Relaxed surfaces of PbS (Pnma)

Miller indices refer to the conventional cell with roughly a = 12.0 Å, b = 4.2 Å, c = 4.3 Å. A slab's termination, or an adsorbate's site, needn't be the most stable one. Unless it was free, the lattice is the bulk crystal's, which may come from another functional.

A (100) slab (4 Pb and 4 S atoms), relaxed in r2SCAN+rVV10:
8
Lattice="4.202 0 0 0 4.2364 0 0 0 23.6819" pbc="T T F"
Pb 3.152 3.257 7.388
S 1.051 1.013 7.544
S 3.152 3.142 10.078
Pb 1.051 1.093 10.246
Pb 3.152 3.211 13.435
S 1.051 1.024 13.604
S 3.152 3.131 16.138
Pb 1.051 1.139 16.294
